Relaxed crystal structures

BaZn3GeN4 (Cm), relaxed in r2SCAN:
{"group": "Cm", "cell": {"a": 11.826, "b": 3.334, "c": 8.481, "beta": 134.92}, "sites": [["Ba", "2a", 0, 0, 0], ["Zn", "2a", 0.1627, 0, 0.55], ["Zn", "2a", 0.373, 0, 0.1967], ["Zn", "2a", 0.6446, 0, 0.8074], ["Ge", "2a", 0.8189, 0, 0.4645], ["N", "2a", 0.2553, 0, 0.8577], ["N", "2a", 0.4149, 0, 0.638], ["N", "2a", 0.6215, 0, 0.3813], ["N", "2a", 0.7962, 0, 0.2279]]}

NaBaMgGeN3 (C2/m), relaxed in r2SCAN:
{"group": "C2/m", "cell": {"a": 5.988, "b": 10.349, "c": 6.755, "beta": 99.87}, "sites": [["Ba", "4g", 0, 0.3057, 0], ["Mg", "4h", 0, 0.241, 0.5], ["Ge", "4i", 0.1246, 0, 0.1911], ["Na", "4i", 0.3221, 0, 0.6102], ["N", "8j", 0.2289, 0.1499, 0.3302], ["N", "4i", 0.1923, 0, 0.919]]}

Na4Ba3Ge2N6 (C2/m), relaxed in r2SCAN:
{"group": "C2/m", "cell": {"a": 6.746, "b": 10.644, "c": 6.925, "beta": 92.15}, "sites": [["Ba", "4g", 0, 0.3035, 0], ["Ba", "2d", 0.5, 0, 0.5], ["Ge", "4i", 0.1251, 0, 0.1614], ["Na", "8j", 0.1384, 0.1641, 0.6313], ["N", "8j", 0.2175, 0.1454, 0.2823], ["N", "4i", 0.168, 0, 0.8819]]}

Ba4MgGe2N6 (Fddd), relaxed in r2SCAN:
{"group": "Fddd", "origin": 1, "cell": {"a": 8.176, "b": 11.363, "c": 20.718}, "sites": [["Ba", "16g", 0, 0, 0.1489], ["Ba", "16g", 0, 0, 0.3314], ["Mg", "8b", 0.5, 0.5, 0.5], ["Ge", "16e", 0.1626, 0, 0], ["N", "16f", 0, 0.1239, 0], ["N", "32h", 0.2991, 0.0073, 0.0707]]}

LiBa4Ge2ON5 (P-1), relaxed in r2SCAN:
{"group": "P-1", "cell": {"a": 7.017, "b": 10.973, "c": 6.961, "alpha": 78.05, "beta": 71.81, "gamma": 101.74}, "sites": [["Ba", "2i", 0.0299, 0.0588, 0.716], ["Ba", "2i", 0.7304, 0.4482, 0.0174], ["Ba", "2i", 0.2148, 0.418, 0.5372], ["Ba", "2i", 0.5396, 0.0833, 0.2132], ["Li", "2i", 0.3395, 0.7275, 0.4081], ["Ge", "2i", 0.7156, 0.7541, 0.032], ["Ge", "2i", 0.0403, 0.7514, 0.7139], ["N", "2i", 0.9963, 0.7572, 1.004], ["N", "2i", 0.7551, 0.7579, 0.7463], ["O", "2i", 0.6936, 0.9147, 0.0568], ["N", "2i", 0.5017, 0.6239, 0.2361], ["N", "2i", 0.2416, 0.893, 0.5053], ["N", "2i", 0.0883, 0.5985, 0.6753]]}

NaBa4Ge2ON5 (P-1), relaxed in r2SCAN:
{"group": "P-1", "cell": {"a": 7.076, "b": 11.15, "c": 6.986, "alpha": 77.23, "beta": 73.25, "gamma": 102.87}, "sites": [["Ba", "2i", 0.0256, 0.0527, 0.7193], ["Ba", "2i", 0.7287, 0.4496, 0.023], ["Ba", "2i", 0.2107, 0.4223, 0.5378], ["Ba", "2i", 0.5413, 0.0848, 0.2118], ["Na", "2i", 0.377, 0.7511, 0.3724], ["Ge", "2i", 0.7219, 0.7493, 0.0255], ["Ge", "2i", 0.0419, 0.7561, 0.7095], ["N", "2i", 1.0026, 0.7649, -0.0029], ["N", "2i", 0.7614, 0.7663, 0.7376], ["O", "2i", 0.6733, 0.8986, 0.077], ["N", "2i", 0.5214, 0.6071, 0.2188], ["N", "2i", 0.2382, 0.9041, 0.5114], ["N", "2i", 0.0809, 0.603, 0.6765]]}

LiBa4Ge2ON5 (P1), relaxed in r2SCAN:
{"group": "P1", "cell": {"a": 6.212, "b": 6.162, "c": 7.115, "alpha": 100.9, "beta": 99.02, "gamma": 112.68}, "sites": [["Ba", "1a", 0.665, 0.335, 0], ["Ba", "1a", 0.2937, 0.7163, -0.0038], ["Ba", "1a", 0.8082, 0.1937, 0.4992], ["Ba", "1a", 0.1637, 0.8587, 0.5096], ["Li", "1a", 0.5324, 0.529, 0.5315], ["Ge", "1a", 0.1446, 0.1942, 0.1633], ["Ge", "1a", 0.8259, 0.8659, 0.8438], ["N", "1a", 0.1276, 0.1624, 0.8885], ["N", "1a", 0.8466, 0.9148, 0.1247], ["O", "1a", 0.0901, 0.4621, 0.2583], ["N", "1a", 0.4165, 0.2091, 0.313], ["N", "1a", 0.8558, 0.5897, 0.728], ["N", "1a", 0.5499, 0.8701, 0.7068]]}

LiBa4Ge2ON5 (P-1), relaxed in r2SCAN:
{"group": "P-1", "cell": {"a": 6.183, "b": 6.203, "c": 14.198, "alpha": 100.23, "beta": 99.89, "gamma": 112.78}, "sites": [["Ba", "2i", 0.1765, 0.7976, 0.7457], ["Ba", "2i", 0.8073, 0.1839, 0.7473], ["Ba", "2i", 0.3286, 0.6712, 0.9996], ["Ba", "2i", 0.67, 0.3248, 0.499], ["Li", "1a", 0, 0, 0], ["Li", "1b", 0, 0, 0.5], ["Ge", "2i", 0.6597, 0.6591, 0.8318], ["Ge", "2i", 0.3334, 0.333, 0.6718], ["N", "2i", 0.6369, 0.6349, 0.6959], ["N", "2i", 0.3645, 0.3824, 0.8156], ["O", "2i", 0.6198, 0.93, 0.8864], ["N", "2i", 0.9362, 0.6767, 0.9087], ["N", "2i", 0.3631, 0.0611, 0.6151], ["N", "2i", 0.0577, 0.3478, 0.6083]]}
